Relaxed point defects in AlGaTe2 (P63mc)

Each is one defect in a periodic cell, named by the atoms that it adds and removes. Nearby atoms may have rearranged, and its site needn't be the most stable one. Unless it was free, the lattice is the bulk crystal's, which may come from another functional.

One interstitial Al atom (Al33Ga32Te64, charge +3), relaxed in r2SCAN+rVV10:
129
Lattice="16.3107 0 0 8.1554 14.1255 0 0 0 17.0555" pbc="T T T"
Te 4.082 2.356 1.762
Te 8.146 2.352 1.766
Te 12.209 2.365 1.77
Te 6.106 5.887 1.757
Te 10.19 5.886 1.759
Te 14.266 5.892 1.783
Te 18.338 5.888 1.788
Te 8.152 9.41 1.754
Te 12.232 9.425 1.771
Te 16.305 9.421 1.789
Te 20.381 9.422 1.775
Te 14.264 12.942 1.777
Te 18.345 12.945 1.786
Te 16.303 2.267 1.883
Te 10.133 12.983 1.892
Te 22.486 12.984 1.875
Al 8.144 0.006 3.037
Al 12.189 0.034 3.043
Al 2.085 3.547 3.044
Al 6.126 3.546 3.027
Al 10.16 3.547 3.031
Al 14.213 3.553 3.04
Al 8.147 7.044 3.017
Al 4.082 7.064 3.036
Al 12.213 7.069 3.034
Al 6.123 10.537 3.046
Al 10.182 10.534 3.05
Al 4.12 0.033 3.052
Al 16.302 7.071 3.051
Al 14.268 10.594 3.054
Al 18.344 10.591 3.052
Al 8.15 14.115 3.281
Ga 8.147 0.007 5.519
Ga 6.123 3.543 5.509
Ga 10.171 3.542 5.511
Ga 14.287 3.528 5.527
Ga 18.33 3.526 5.531
Ga 4.081 7.063 5.516
Ga 8.146 7.054 5.5
Ga 12.22 7.068 5.514
Ga 16.307 7.075 5.526
Ga 6.117 10.598 5.532
Ga 10.192 10.59 5.534
Ga 14.268 10.59 5.532
Ga 18.344 10.59 5.528
Ga 12.226 14.116 5.535
Ga 20.402 14.11 5.527
Ga 8.154 14.12 5.722
Te 4.074 2.359 6.765
Te 8.146 2.355 6.788
Te 12.226 2.355 6.751
Te 6.113 5.887 6.785
Te 10.183 5.891 6.778
Te 14.263 5.884 6.772
Te 18.347 5.883 6.776
Te 8.151 9.405 6.78
Te 12.225 9.413 6.797
Te 16.308 9.419 6.802
Te 20.389 9.416 6.784
Te 14.266 12.951 6.79
Te 18.349 12.956 6.775
Te 16.305 2.396 6.859
Te 10.23 12.918 6.855
Te 22.388 12.921 6.86
Te 2.098 1.216 10.235
Te 14.224 1.219 10.241
Te 8.165 11.716 10.239
Te 6.124 1.179 10.33
Te 10.198 1.183 10.311
Te 4.083 4.719 10.318
Te 8.162 4.711 10.311
Te 12.238 4.722 10.306
Te 16.317 4.723 10.303
Te 6.12 8.241 10.331
Te 10.207 8.244 10.332
Te 14.286 8.238 10.326
Te 18.354 8.242 10.325
Te 12.248 11.774 10.34
Te 16.324 11.778 10.324
Te 20.391 11.769 10.327
Al 0.007 0.01 11.299
Al 12.237 0.007 11.544
Al 14.278 3.548 11.542
Al 18.351 3.54 11.544
Al 4.076 0.013 11.555
Al 8.167 0.003 11.576
Al 6.124 3.542 11.567
Al 10.202 3.54 11.562
Al 8.164 7.059 11.57
Al 12.248 7.066 11.577
Al 16.321 7.068 11.585
Al 20.388 7.068 11.58
Al 6.13 10.601 11.552
Al 10.194 10.601 11.556
Al 14.298 10.588 11.577
Al 18.349 10.589 11.583
Ga 0.013 0.012 13.74
Ga 6.121 3.542 14.045
Ga 10.204 3.54 14.042
Ga 18.337 3.638 14.04
Ga 14.294 3.651 14.036
Ga 8.164 7.058 14.047
Ga 10.301 10.557 14.05
Ga 22.34 10.561 14.046
Ga 12.316 14.063 14.048
Ga 20.306 14.06 14.036
Ga 12.26 7.067 14.06
Ga 16.325 7.089 14.072
Ga 20.378 7.066 14.062
Ga 14.331 10.568 14.058
Ga 18.333 10.572 14.068
Ga 16.323 14.117 14.058
Te 1.981 1.143 15.197
Te 14.34 1.145 15.17
Te 8.168 11.865 15.187
Te 6.125 1.187 15.331
Te 10.202 1.19 15.338
Te 4.085 4.708 15.346
Te 8.164 4.709 15.327
Te 12.237 4.71 15.348
Te 6.13 8.24 15.334
Te 10.202 8.237 15.337
Te 12.282 11.752 15.347
Te 16.318 4.732 15.372
Te 14.284 8.239 15.356
Te 18.361 8.24 15.362
Te 16.326 11.777 15.353
Te 20.375 11.762 15.362
Al 16.302 0.014 16.907

One interstitial Al atom (Al33Ga32Te64, charge +2, atomic moments summing to 0.5 μB), relaxed in r2SCAN+rVV10:
129
Lattice="16.3107 0 0 8.1554 14.1255 0 0 0 17.0555" pbc="T T T"
Te 8.148 2.349 1.766
Te 4.073 2.352 1.763
Te 12.226 2.354 1.761
Te 6.106 5.884 1.762
Te 10.194 5.885 1.766
Te 14.274 5.887 1.781
Te 18.34 5.882 1.783
Te 8.151 9.413 1.763
Te 12.235 9.42 1.784
Te 16.307 9.416 1.785
Te 20.384 9.418 1.782
Te 14.262 12.939 1.785
Te 18.347 12.943 1.783
Te 16.306 2.316 1.87
Te 10.159 12.965 1.873
Te 22.448 12.965 1.86
Al 8.148 0.002 3.032
Al 6.119 3.536 3.019
Al 10.176 3.535 3.019
Al 8.148 7.047 3.016
Al 4.075 7.058 3.032
Al 12.225 7.06 3.033
Al 16.307 7.067 3.049
Al 18.342 10.59 3.049
Al 4.113 0.029 3.059
Al 12.187 0.03 3.056
Al 2.08 3.549 3.058
Al 14.218 3.552 3.053
Al 6.119 10.545 3.055
Al 10.184 10.54 3.056
Al 14.273 10.589 3.054
Al 24.454 14.121 3.218
Ga 8.15 -0.001 5.508
Ga 6.121 3.533 5.497
Ga 10.181 3.536 5.497
Ga 14.267 3.532 5.531
Ga 18.337 3.53 5.536
Ga 4.075 7.059 5.508
Ga 8.153 7.056 5.495
Ga 12.228 7.059 5.509
Ga 16.304 7.07 5.522
Ga 10.191 10.593 5.535
Ga 14.27 10.589 5.528
Ga 18.338 10.59 5.522
Ga 22.421 10.592 5.535
Ga 12.228 14.122 5.538
Ga 20.382 14.121 5.535
Ga 24.455 14.123 5.666
Te 4.082 2.363 6.773
Te 8.152 2.353 6.773
Te 12.214 2.361 6.773
Te 16.298 2.382 6.834
Te 6.115 5.885 6.769
Te 10.187 5.886 6.773
Te 14.265 5.888 6.784
Te 18.345 5.889 6.781
Te 8.151 9.403 6.777
Te 12.229 9.407 6.786
Te 16.306 9.416 6.801
Te 20.378 9.41 6.782
Te 10.21 12.932 6.833
Te 14.273 12.948 6.788
Te 18.337 12.947 6.784
Te 22.392 12.93 6.835
Te 2.092 1.209 10.222
Te 14.225 1.211 10.227
Te 8.162 11.715 10.229
Te 6.125 1.178 10.316
Te 10.191 1.18 10.306
Te 4.083 4.716 10.316
Te 8.158 4.709 10.284
Te 12.233 4.719 10.304
Te 16.316 4.728 10.298
Te 6.117 8.235 10.315
Te 10.202 8.237 10.312
Te 14.281 8.245 10.318
Te 18.358 8.246 10.316
Te 12.252 11.766 10.296
Te 16.319 11.776 10.316
Te 20.381 11.766 10.294
Al 0.005 0.005 11.294
Al 10.192 3.539 11.549
Al 14.279 3.542 11.53
Al 18.347 3.535 11.533
Al 10.207 10.599 11.534
Al 22.427 10.599 11.532
Al 12.234 14.122 11.533
Al 20.39 14.123 11.53
Al 8.161 0.001 11.567
Al 6.128 3.539 11.555
Al 8.161 7.055 11.553
Al 12.243 7.069 11.564
Al 16.32 7.077 11.57
Al 20.389 7.068 11.57
Al 14.288 10.596 11.567
Al 18.349 10.594 11.57
Ga 0.009 0.009 13.734
Ga 6.121 3.534 14.03
Ga 10.196 3.535 14.024
Ga 18.333 3.645 14.021
Ga 14.291 3.651 14.019
Ga 8.16 7.059 14.028
Ga 12.244 7.07 14.043
Ga 20.382 7.07 14.05
Ga 10.307 10.552 14.022
Ga 14.299 10.585 14.048
Ga 22.324 10.553 14.019
Ga 12.321 14.055 14.02
Ga 16.313 14.118 14.046
Ga 20.302 14.053 14.017
Ga 16.316 7.091 14.052
Ga 18.331 10.583 14.052
Te 1.998 1.155 15.169
Te 14.323 1.154 15.157
Te 8.16 11.833 15.154
Te 6.118 1.186 15.328
Te 10.2 1.189 15.325
Te 4.084 4.707 15.33
Te 8.162 4.71 15.311
Te 12.229 4.709 15.329
Te 6.129 8.239 15.328
Te 10.191 8.237 15.332
Te 14.271 8.242 15.333
Te 18.353 8.242 15.339
Te 16.313 11.776 15.336
Te 16.313 4.737 15.357
Te 12.26 11.762 15.356
Te 20.372 11.762 15.358
Al 16.308 0.003 16.865
